Relaxed structures from a DFT study of an N vacancy near the interface of SiO2 on GaN(1-100)

They can include metastable forms and reference structures, such as a clean host or a free molecule. Learned potentials proposed many of the starting structures, and made any amorphous part.

A periodic cell (Ga80H4N79O70Si35, charge +1), relaxed in HSE06:
268
Lattice="12.7344 0 0 0 10.3688 0 -0.7418 0.9081 25.2844" pbc="T T T"
Ga 1.394 7.865 0.277
N 10.897 4.715 0.406
O 1.513 10.2 0.544
Ga 10.9 2.755 0.584
N 4.584 4.857 0.632
Ga 10.94 7.94 0.618
N 10.861 9.906 0.641
Ga 1.411 2.826 0.711
N 7.721 4.638 0.685
N 1.402 4.769 0.657
Ga 7.741 8.037 0.671
Ga 4.614 2.913 0.8
Ga 4.548 8.063 0.773
N 4.625 10.03 0.795
Ga 7.737 2.726 0.926
N 7.702 10.008 0.883
Ga 12.446 0.284 1.532
Ga 9.341 5.382 1.535
Ga 12.477 5.441 1.455
N 12.589 7.404 1.503
N 12.518 2.205 1.563
Ga 6.183 5.449 1.647
Ga 2.98 5.51 1.584
N 9.353 7.333 1.593
N 2.879 7.464 1.588
Ga 9.336 0.234 1.718
Ga 3.067 0.338 1.71
N 9.408 2.175 1.71
N 2.994 2.258 1.674
N 6.157 7.394 1.657
Ga 6.162 0.286 1.823
N 6.121 2.224 1.821
N 12.511 4.809 3.324
N 12.546 9.983 3.343
Ga 12.515 2.849 3.419
N 2.975 4.837 3.411
N 9.354 4.793 3.401
Ga 2.927 8.037 3.447
Ga 9.359 7.986 3.444
Ga 12.558 8.012 3.368
Ga 9.375 2.841 3.512
Ga 2.976 2.883 3.506
N 6.159 4.82 3.479
Ga 6.161 8.016 3.505
N 9.357 9.945 3.508
N 2.963 9.998 3.465
Ga 6.157 2.87 3.6
N 6.151 9.967 3.588
Ga 1.357 5.448 4.33
Ga 10.95 5.439 4.333
N 10.978 7.39 4.344
Ga 7.773 0.243 4.445
Ga 10.964 0.236 4.374
Ga 1.361 0.271 4.363
N 1.364 2.226 4.362
N 4.541 2.218 4.441
N 7.781 2.202 4.431
N 10.969 2.193 4.392
Ga 7.775 5.438 4.383
Ga 4.553 5.464 4.39
N 1.361 7.398 4.378
N 4.529 7.41 4.381
N 7.769 7.383 4.393
Ga 4.548 0.262 4.45
Ga 1.368 2.85 6.215
Ga 10.946 2.842 6.229
N 1.368 4.806 6.171
N 4.561 4.81 6.218
N 7.767 4.798 6.216
N 10.944 4.799 6.178
Ga 1.375 8.029 6.23
Ga 4.544 8.028 6.244
Ga 7.763 8.02 6.243
Ga 10.966 8.017 6.209
N 1.373 9.987 6.188
N 10.96 9.973 6.201
Ga 7.772 2.843 6.263
Ga 4.557 2.855 6.266
N 4.546 9.979 6.253
N 7.763 9.972 6.258
N -0.21 2.202 7.139
N 2.954 2.207 7.132
N 6.166 2.206 7.147
Ga 2.955 5.444 7.129
Ga 6.168 5.437 7.141
Ga 9.363 5.43 7.143
Ga 12.522 5.437 7.138
N 6.149 7.389 7.14
N 9.374 7.384 7.13
Ga -0.2 10.614 7.148
Ga 9.369 10.613 7.146
N 9.363 2.201 7.165
N -0.193 7.39 7.179
N 2.954 7.397 7.178
Ga 2.951 10.62 7.154
Ga 6.154 10.616 7.151
Ga -0.219 2.842 8.974
Ga 2.964 2.844 8.963
Ga 6.168 2.846 8.984
Ga 9.348 2.839 9.012
N -0.217 4.8 8.975
N 2.957 4.802 8.955
N 6.172 4.8 8.975
N 9.358 4.79 8.98
Ga -0.175 8.022 9.045
Ga 2.959 8.03 9.047
Ga 6.144 8.02 8.992
Ga 9.377 8.02 8.972
N -0.199 9.971 8.973
N 2.958 9.977 8.974
N 6.147 9.971 8.966
N 9.359 9.977 8.97
N 7.768 7.364 9.839
N 1.373 2.184 9.851
N 4.569 2.191 9.855
N 7.744 2.215 9.935
N 10.939 2.205 9.926
Ga 4.561 5.444 9.868
Ga 7.772 5.41 9.925
Ga 10.933 5.417 9.943
Ga 1.374 5.46 9.901
N 10.958 7.372 9.935
Ga 1.383 10.585 9.93
Ga 4.554 10.598 9.897
Ga 7.742 10.626 9.861
Ga 10.951 10.612 9.898
N 4.552 7.395 9.965
N 1.404 7.406 10.065
Ga 1.379 2.874 11.633
Ga 7.776 8.033 11.632
Ga 4.556 2.847 11.662
N 1.365 4.838 11.708
N 4.562 4.805 11.669
N 4.535 9.961 11.711
N 7.725 9.978 11.655
N 10.953 9.954 11.708
Ga 7.716 2.835 11.803
Ga 10.945 2.851 11.769
N 7.789 4.777 11.781
N 10.908 4.8 11.794
Ga 4.577 8.026 11.84
Ga 10.962 8.005 11.765
N 1.389 9.936 11.751
Ga 1.415 8.017 12.014
N 2.952 2.227 12.511
N -0.162 2.15 12.605
N 9.341 2.146 12.623
Ga 6.15 5.374 12.644
N 6.253 7.331 12.596
N 9.323 7.42 12.635
Ga 9.329 10.581 12.576
N 6.096 2.139 12.715
Ga -0.21 5.371 12.743
Ga 2.988 5.418 12.652
Ga -0.201 10.549 12.683
Ga 6.138 10.546 12.651
Ga 2.967 10.615 12.711
Ga 9.34 5.439 12.808
N -0.238 7.326 12.904
N 3.105 7.377 13.107
H 9.369 2.416 13.606
O 2.883 4.448 14.146
Si 0.038 2.763 14.238
Si 2.896 2.864 14.154
O -0.189 4.342 14.241
O 5.998 4.4 14.17
Si 6.375 7.967 14.241
Si 9.219 8.181 14.24
O 6.091 9.534 14.168
O 9.167 9.773 14.17
H 2.908 10.261 14.191
Si 5.761 2.832 14.325
O -0.231 9.618 14.256
Si 12.148 8.083 14.511
O 9.422 5.028 14.589
O 1.509 2.302 14.772
O 4.274 2.354 14.807
O 5.215 7.081 14.934
Si 3.641 7.49 14.9
O 7.831 7.606 14.874
O 10.604 7.75 14.924
O 11.653 1.932 15.049
O 6.659 2.144 15.445
O 3.708 8.904 15.74
O 2.855 6.449 15.848
O 0.156 7.418 15.772
Si 9.324 4.703 16.16
O 7.871 4.124 16.535
Si 11.348 2.298 16.587
O 10.349 3.53 16.586
Si 7.25 2.685 16.841
O 8.228 1.466 17.173
O 0.002 2.739 17.27
O 9.581 5.865 17.254
O 10.763 1.028 17.394
Si 0.085 7.561 17.395
Si 3.886 9.128 17.352
Si 2.761 6.386 17.474
O 0.423 9.113 17.679
O 2.798 10.266 17.729
O 1.215 6.525 17.923
O 3.566 7.682 18.017
O 6.283 2.92 18.097
O 3.41 5.07 18.146
O 5.262 9.564 18.112
Si 9.36 1.047 18.198
O 11.461 7.266 18.194
Si 10.099 6.517 18.628
Si 1.441 9.982 18.558
Si 0.415 2.511 18.809
O 9.044 9.987 18.803
O 0.789 0.974 19.064
O 1.628 3.464 19.131
O 8.93 7.486 19.178
Si 3.092 4.015 19.338
O 9.424 2.165 19.367
O 4.132 2.796 19.402
Si 5.714 2.543 19.547
Si 5.62 9.826 19.695
O 11.944 2.928 19.777
O 1.819 9.1 19.841
O 6.004 1.008 19.904
O 10.427 5.569 19.929
Si 8.567 8.887 19.863
O 6.962 8.996 20.124
Si 10.61 2.352 20.448
O 4.322 9.537 20.661
O 6.355 3.419 20.762
O 3.123 4.68 20.803
O 10.961 0.881 21.007
O 3.263 7.233 20.989
Si 2.906 8.783 20.961
O 8.162 5.302 21.15
O 5.471 5.834 21.224
O 9.474 9.076 21.222
Si 9.759 5.043 21.312
O 10.086 3.463 21.494
Si 6.681 4.793 21.537
Si 3.875 5.875 21.534
Si 10.734 9.889 21.841
O 12.08 8.946 21.976
O 2.046 9.085 22.325
O 10.336 5.734 22.703
Si 0.589 9.33 22.968
O 3.506 5.755 23.123
O 6.71 4.723 23.167
O 0.296 10.931 23.19
O 10.521 10.415 23.347
O 2.635 0.956 23.832
O 8.221 11.079 23.817
O 5.435 11.104 23.87
O 8.287 6.66 23.956
Si 9.89 6.461 24.085
O 5.635 6.86 24.134
Si 1.135 1.414 24.232
Si 6.912 5.899 24.241
Si 9.747 1.063 24.286
O 10.118 2.615 24.365
O 0.806 2.953 24.353
Si 4.051 6.615 24.361
O 10.532 7.895 24.352
H 7.042 8.775 24.437
Si 6.867 1.2 24.53
Si 4.053 1.345 24.486
O 4.08 2.932 24.54
O 3.437 8.077 24.505
O 6.952 2.769 24.649
H 0.701 5.917 24.951

A periodic cell (Ga80H4N79O70Si35, net moment 1 μB), relaxed in HSE06:
268
Lattice="12.7344 0 0 0 10.3688 0 -0.7418 0.9081 25.2844" pbc="T T T"
N 10.889 4.676 0.421
Ga 1.44 2.623 0.451
Ga 10.913 2.703 0.604
N 1.396 4.67 0.635
N 7.708 4.591 0.704
N 4.573 4.814 0.655
Ga 10.932 7.908 0.673
Ga 1.366 8.036 0.672
Ga 7.729 8.002 0.687
N 10.85 9.865 0.684
N 4.572 9.997 0.728
Ga 4.602 2.87 0.849
Ga 4.526 8.027 0.753
Ga 7.733 2.677 0.945
N 7.687 9.974 0.893
O 1.373 9.917 1
N 12.537 2.148 1.543
Ga 9.335 5.341 1.548
Ga 12.497 5.362 1.462
Ga 12.454 0.221 1.603
Ga 2.942 5.436 1.58
N 9.328 7.292 1.625
N 12.538 7.326 1.607
Ga 9.328 0.194 1.736
Ga 2.985 0.26 1.683
N 9.407 2.136 1.732
N 2.976 2.188 1.652
Ga 6.167 5.416 1.655
N 2.915 7.392 1.664
N 6.138 7.362 1.665
Ga 6.114 0.235 1.802
N 6.123 2.172 1.844
N 12.502 4.755 3.347
Ga 12.526 2.795 3.39
N 2.962 4.78 3.424
N 9.342 4.754 3.419
Ga 12.52 7.975 3.442
N 12.489 9.938 3.447
Ga 2.948 2.822 3.475
Ga 9.371 2.801 3.525
N 6.15 4.781 3.491
Ga 9.339 7.948 3.467
Ga 2.939 8.002 3.495
Ga 6.143 7.978 3.51
N 9.335 9.907 3.533
N 2.974 9.959 3.501
Ga 6.149 2.828 3.612
N 6.13 9.928 3.582
Ga 1.348 5.402 4.334
Ga 10.943 5.391 4.343
Ga 1.351 0.217 4.373
Ga 7.749 0.206 4.444
Ga 10.935 0.205 4.413
N 1.355 2.175 4.372
N 4.528 2.185 4.447
N 10.965 2.163 4.404
Ga 4.538 5.416 4.391
Ga 7.762 5.402 4.389
N 7.747 7.347 4.413
N 10.942 7.34 4.393
N 1.355 7.355 4.411
N 4.533 7.361 4.418
Ga 4.534 0.229 4.455
N 7.773 2.166 4.45
Ga 1.359 2.813 6.209
Ga 10.941 2.811 6.231
N 1.359 4.77 6.187
N 4.553 4.777 6.232
N 7.757 4.767 6.23
N 10.933 4.766 6.198
Ga 1.367 7.997 6.247
Ga 10.946 7.986 6.235
N 10.935 9.941 6.244
N 1.365 9.952 6.217
Ga 4.544 2.823 6.263
Ga 7.763 2.813 6.27
Ga 4.54 7.997 6.259
Ga 7.749 7.991 6.251
N 4.543 9.949 6.271
N 7.747 9.943 6.269
N 2.945 2.178 7.141
Ga 2.946 5.414 7.131
Ga 6.158 5.409 7.145
Ga 9.352 5.402 7.149
Ga 12.515 5.407 7.142
N 6.155 2.18 7.158
N 9.354 2.175 7.179
N 12.517 2.173 7.152
N -0.204 7.36 7.199
N 2.948 7.366 7.197
N 6.141 7.36 7.162
N 9.355 7.354 7.153
Ga -0.211 10.585 7.156
Ga 2.944 10.591 7.159
Ga 6.143 10.59 7.159
Ga 9.348 10.587 7.16
Ga -0.225 2.821 8.976
Ga 2.956 2.822 8.961
Ga 6.161 2.826 8.985
Ga 9.341 2.82 9.016
N -0.223 4.778 8.987
N 2.951 4.78 8.965
N 6.167 4.779 8.986
N 9.351 4.77 8.993
Ga 6.139 8.001 8.999
Ga 9.365 8 8.982
N -0.208 9.95 8.989
N 2.953 9.956 8.988
N 6.141 9.951 8.981
N 9.346 9.956 8.99
Ga -0.184 8.001 9.051
Ga 2.953 8.01 9.051
N 1.366 2.166 9.858
N 4.561 2.174 9.86
N 7.737 2.199 9.943
N 10.932 2.188 9.936
Ga 1.368 5.442 9.902
Ga 4.554 5.427 9.868
Ga 7.766 5.393 9.928
Ga 10.927 5.4 9.945
N 7.76 7.346 9.855
N 10.949 7.354 9.945
Ga 1.376 10.569 9.931
Ga 4.547 10.581 9.902
Ga 7.732 10.611 9.87
Ga 10.942 10.596 9.902
N 4.546 7.378 9.974
N 1.397 7.387 10.073
Ga 1.376 2.862 11.634
Ga 7.772 8.024 11.638
Ga 4.551 2.837 11.658
N 1.363 4.826 11.713
N 4.559 4.794 11.671
N 10.947 9.944 11.717
N 4.531 9.95 11.721
N 7.719 9.969 11.667
Ga 7.713 2.824 11.803
Ga 10.941 2.839 11.773
N 7.787 4.766 11.79
N 10.906 4.787 11.8
Ga 4.575 8.016 11.836
Ga 10.956 7.996 11.766
N 1.383 9.925 11.754
Ga 1.41 8.006 12.007
N 2.95 2.218 12.515
N -0.164 2.142 12.612
N 9.336 2.137 12.631
Ga 6.146 5.368 12.641
N 6.25 7.324 12.601
N 9.32 7.413 12.641
Ga 9.324 10.572 12.583
N 6.091 2.132 12.712
Ga -0.213 5.364 12.742
Ga 2.986 5.406 12.652
Ga -0.205 10.541 12.682
Ga 6.133 10.537 12.656
Ga 2.96 10.605 12.711
Ga 9.341 5.432 12.807
N -0.242 7.319 12.901
N 3.103 7.369 13.095
H 9.361 2.408 13.614
O 2.893 4.438 14.148
Si 0.045 2.762 14.24
Si 2.9 2.854 14.155
O -0.175 4.341 14.244
O 5.988 4.4 14.169
Si 6.374 7.959 14.244
Si 9.218 8.172 14.245
O 6.095 9.528 14.176
O 9.162 9.764 14.179
H 2.887 10.265 14.193
Si 5.758 2.831 14.315
O -0.238 9.616 14.257
Si 12.147 8.078 14.504
O 9.456 5.04 14.589
O 1.513 2.299 14.779
O 4.278 2.342 14.808
O 5.209 7.077 14.934
Si 3.637 7.495 14.874
O 7.829 7.596 14.879
O 10.606 7.747 14.927
O 11.664 1.942 15.065
O 6.679 2.161 15.424
O 3.702 8.913 15.702
O 2.837 6.46 15.812
O 0.168 7.41 15.754
Si 9.363 4.728 16.163
O 7.915 4.132 16.52
Si 11.369 2.312 16.603
O 10.418 3.585 16.6
Si 7.233 2.725 16.826
O 8.166 1.489 17.215
O 9.584 5.903 17.249
O 0.025 2.681 17.319
Si 3.921 9.136 17.311
O 10.723 1.051 17.366
Si 2.783 6.399 17.439
Si 0.109 7.587 17.372
O 0.438 9.147 17.625
O 2.827 10.267 17.704
O 1.247 6.568 17.911
O 6.209 3.025 18.025
O 3.646 7.668 17.961
O 5.316 9.594 18.02
O 3.401 5.054 18.075
Si 9.347 1.138 18.209
O 11.483 7.299 18.164
Si 1.477 9.952 18.543
Si 10.108 6.587 18.608
Si 0.449 2.466 18.858
O 9.071 10.114 18.895
O 0.832 0.927 19.123
O 1.68 3.41 19.139
O 8.951 7.589 19.113
O 9.455 2.353 19.273
Si 3.089 4.089 19.343
Si 5.762 2.631 19.519
O 4.185 2.935 19.546
Si 5.67 9.902 19.599
O 1.902 8.962 19.727
O 6.077 1.082 19.776
O 11.995 2.919 19.836
O 10.425 5.67 19.928
Si 8.594 8.952 19.88
O 6.979 9.054 20.09
Si 10.575 2.468 20.435
O 4.35 9.675 20.523
O 6.507 3.454 20.704
O 2.997 4.92 20.713
Si 2.965 8.919 20.928
O 10.745 1 21.028
O 8.156 5.443 21.163
O 5.444 5.79 21.211
O 3.403 7.42 21.229
O 9.501 9.077 21.24
Si 9.751 5.162 21.317
O 10.063 3.582 21.471
Si 6.708 4.824 21.532
Si 3.865 5.947 21.569
O -0.55 9.242 21.776
Si 10.736 9.973 21.822
O 2.115 9.501 22.156
O 10.351 5.803 22.71
Si 0.647 9.677 22.824
O 0.354 0.915 23.083
O 3.502 5.678 23.139
O 6.724 4.685 23.152
O 10.593 10.401 23.368
Si 1.351 2.143 23.466
O 2.71 1.198 23.64
O 8.258 11.014 23.845
O 5.469 11.112 23.862
O 8.272 6.608 23.977
Si 9.878 6.459 24.122
O 5.619 6.789 24.14
O 0.577 8.816 24.173
Si 9.785 1.014 24.321
Si 6.903 5.841 24.26
Si 4.075 1.378 24.446
O 10.139 2.573 24.375
Si 4.032 6.557 24.379
O 10.47 7.902 24.398
Si 6.902 1.169 24.538
O 3.436 8.025 24.497
H 7.02 8.721 24.456
O 4.211 2.962 24.58
O 7.044 2.737 24.658
H 0.683 5.956 24.97

A periodic cell (Ga80H4N79O70Si35, charge -1), relaxed in HSE06:
268
Lattice="12.7344 0 0 0 10.3688 0 -0.7418 0.9081 25.2844" pbc="T T T"
N 10.882 4.636 0.437
Ga 10.957 2.648 0.627
N 4.561 4.866 0.639
N 4.723 10.019 0.647
Ga 1.435 2.803 0.655
N 7.698 4.592 0.711
N 1.361 4.756 0.687
Ga 10.883 7.889 0.697
Ga 7.714 8.017 0.687
Ga 4.507 8.087 0.744
N 10.814 9.835 0.681
Ga 4.626 2.911 0.816
Ga 1.185 8.231 0.772
N 7.732 9.988 0.873
Ga 7.766 2.679 0.955
Ga 2.949 0.334 1.314
Ga 12.448 5.37 1.508
Ga 12.611 10.369 1.504
N 12.587 2.06 1.558
Ga 9.326 5.328 1.556
Ga 2.925 5.53 1.568
N 9.283 7.274 1.645
N 2.866 7.48 1.635
Ga 9.358 0.191 1.741
N 3.021 2.293 1.663
Ga 6.156 5.441 1.651
N 12.427 7.271 1.685
N 6.121 7.381 1.664
Ga 6.152 0.259 1.771
N 9.435 2.134 1.758
N 6.147 2.199 1.837
N 2.945 10.022 3.321
Ga 12.525 2.748 3.393
N 12.49 4.718 3.379
N 2.955 4.827 3.418
N 9.331 4.753 3.435
Ga 2.916 8.067 3.45
Ga 9.376 2.802 3.538
Ga 2.968 2.857 3.471
N 6.137 4.803 3.492
Ga 9.323 7.945 3.474
Ga 6.13 8.003 3.497
Ga 12.483 7.978 3.474
N 9.327 9.904 3.544
N 12.478 9.932 3.468
Ga 6.151 2.848 3.6
N 6.13 9.951 3.56
Ga 1.365 0.229 4.305
Ga 1.341 5.415 4.327
Ga 7.74 0.216 4.434
Ga 10.935 0.202 4.406
Ga 4.493 0.252 4.357
N 1.374 2.188 4.374
N 4.533 2.208 4.442
N 10.963 2.157 4.424
Ga 7.75 5.415 4.387
Ga 10.935 5.384 4.353
Ga 4.522 5.454 4.379
N 10.912 7.331 4.428
N 1.35 7.37 4.408
N 4.51 7.402 4.403
N 7.725 7.358 4.422
N 7.769 2.177 4.457
Ga 1.359 2.824 6.197
Ga 4.541 2.84 6.25
Ga 10.939 2.815 6.236
N 1.355 4.783 6.193
N 4.545 4.798 6.227
N 7.747 4.78 6.237
N 10.924 4.769 6.218
Ga 1.362 8.014 6.231
Ga 4.525 8.024 6.236
Ga 7.735 8.004 6.249
Ga 10.931 7.995 6.246
N 1.372 9.969 6.186
N 4.523 9.976 6.214
Ga 7.756 2.825 6.268
N 10.926 9.947 6.255
N 7.736 9.956 6.268
N 2.945 2.195 7.141
Ga 2.94 5.431 7.124
Ga 6.146 5.427 7.138
Ga 12.511 5.418 7.14
Ga -0.206 10.593 7.132
Ga 2.94 10.608 7.13
Ga 6.12 10.605 7.126
N 6.146 2.195 7.159
N 9.346 2.186 7.186
N 12.52 2.181 7.154
Ga 9.342 5.413 7.15
N -0.207 7.372 7.203
N 2.942 7.384 7.197
N 6.122 7.378 7.161
N 9.338 7.364 7.167
Ga 9.339 10.597 7.155
Ga -0.227 2.831 8.97
Ga 2.953 2.836 8.954
Ga 6.153 2.84 8.979
Ga 9.335 2.83 9.014
N -0.227 4.79 8.994
N 2.947 4.796 8.968
N 6.158 4.794 8.988
N 9.343 4.781 9.002
Ga -0.187 8.014 9.045
Ga 2.947 8.025 9.042
Ga 6.127 8.016 8.991
Ga 9.355 8.013 8.984
N -0.208 9.963 8.982
N 2.95 9.971 8.974
N 6.128 9.967 8.964
N 9.337 9.969 8.993
N 1.365 2.179 9.86
N 4.557 2.188 9.864
N 7.729 2.211 9.946
N 10.929 2.199 9.937
Ga 4.548 5.441 9.868
Ga 7.757 5.405 9.927
Ga 10.922 5.411 9.944
Ga 1.365 5.454 9.902
N 7.748 7.359 9.858
N 10.944 7.366 9.949
Ga 1.375 10.581 9.919
Ga 4.539 10.595 9.891
Ga 7.719 10.623 9.858
Ga 10.94 10.606 9.891
N 4.538 7.392 9.978
N 1.394 7.4 10.078
Ga 1.375 2.874 11.632
Ga 7.764 8.035 11.636
Ga 4.548 2.849 11.658
N 1.36 4.839 11.718
N 4.555 4.807 11.677
N 4.526 9.962 11.716
N 7.711 9.98 11.662
N 10.945 9.955 11.713
Ga 7.708 2.835 11.802
Ga 10.938 2.85 11.768
N 7.782 4.778 11.796
N 10.901 4.799 11.805
Ga 4.569 8.027 11.837
Ga 10.954 8.007 11.765
N 1.382 9.937 11.752
Ga 1.406 8.017 12.005
N 2.947 2.229 12.518
N 9.333 2.147 12.629
N -0.167 2.152 12.61
Ga 6.141 5.377 12.646
N 6.245 7.335 12.606
N 9.315 7.426 12.643
Ga 9.318 10.583 12.57
N 6.088 2.142 12.719
Ga -0.217 5.374 12.743
Ga 2.981 5.418 12.657
Ga 6.127 10.548 12.651
Ga -0.208 10.551 12.677
Ga 2.957 10.615 12.707
Ga 9.337 5.444 12.809
N -0.245 7.33 12.909
N 3.102 7.379 13.11
H 9.36 2.413 13.613
Si 0.039 2.768 14.238
Si 2.895 2.863 14.157
O -0.182 4.347 14.246
O 2.887 4.447 14.154
O 5.987 4.406 14.176
Si 6.371 7.972 14.245
Si 9.215 8.188 14.243
O 6.089 9.54 14.175
O 9.159 9.78 14.171
H 2.893 10.27 14.19
Si 5.757 2.837 14.324
O -0.236 9.627 14.257
Si 12.146 8.091 14.511
O 9.452 5.064 14.598
O 1.508 2.304 14.777
O 4.273 2.354 14.814
O 5.213 7.086 14.943
Si 3.639 7.5 14.892
O 7.827 7.615 14.882
O 10.601 7.767 14.932
O 11.652 1.947 15.057
O 6.673 2.161 15.436
O 3.711 8.918 15.723
O 2.848 6.463 15.837
O 0.158 7.427 15.771
Si 9.352 4.737 16.168
O 7.897 4.147 16.514
Si 11.366 2.323 16.596
O 10.386 3.572 16.595
Si 7.258 2.72 16.83
O 8.231 1.505 17.184
O 0.028 2.739 17.272
O 9.591 5.893 17.271
Si 3.915 9.144 17.335
O 10.765 1.061 17.395
Si 0.106 7.587 17.394
Si 2.781 6.402 17.466
O 0.449 9.141 17.656
O 2.827 10.285 17.706
O 1.238 6.554 17.921
O 3.609 7.689 17.988
O 6.266 2.984 18.056
O 3.424 5.077 18.118
O 5.306 9.574 18.07
Si 9.37 1.107 18.214
O 11.484 7.288 18.19
Si 10.117 6.557 18.643
Si 1.477 9.991 18.552
Si 0.439 2.517 18.817
O 9.068 10.054 18.831
O 0.816 0.978 19.066
O 1.661 3.465 19.111
O 8.96 7.55 19.163
O 9.445 2.257 19.345
Si 3.109 4.048 19.34
O 4.162 2.841 19.428
Si 5.745 2.584 19.524
Si 5.668 9.86 19.656
O 6.065 1.044 19.817
O 11.968 2.959 19.77
O 1.886 9.071 19.785
O 10.433 5.623 19.948
Si 8.617 8.939 19.89
O 7.004 9.038 20.117
Si 10.619 2.419 20.453
O 4.366 9.601 20.599
O 6.425 3.436 20.723
O 3.101 4.76 20.774
O 10.928 0.954 21.01
O 3.353 7.299 21.001
Si 2.96 8.842 20.953
O 8.171 5.349 21.177
O 5.481 5.818 21.211
O 9.548 9.11 21.224
Si 9.771 5.102 21.345
O 10.101 3.523 21.494
Si 6.697 4.796 21.549
Si 3.89 5.912 21.546
Si 10.812 9.945 21.843
O -0.521 9.123 21.86
O 2.131 9.221 22.27
O 10.364 5.768 22.724
Si 0.673 9.417 22.963
O 3.506 5.759 23.116
O 6.682 4.66 23.164
O 2.923 1.203 23.436
O 10.652 10.407 23.367
O 0.491 10.989 23.374
O 8.316 11.004 23.793
O 5.609 11.161 23.759
O 8.276 6.55 23.956
Si 9.879 6.421 24.141
O 5.639 6.796 24.132
Si 1.501 1.563 24.204
O 0.955 3.081 24.242
Si 9.822 0.993 24.332
Si 6.896 5.82 24.267
O 0.568 8.562 24.316
Si 4.22 1.392 24.363
O 10.174 2.551 24.386
Si 4.047 6.61 24.373
O 10.427 7.881 24.416
Si 6.996 1.186 24.519
O 3.491 8.088 24.479
H 7.041 8.711 24.459
O 4.314 2.974 24.578
O 7.173 2.75 24.668
H 0.621 6.018 25.014
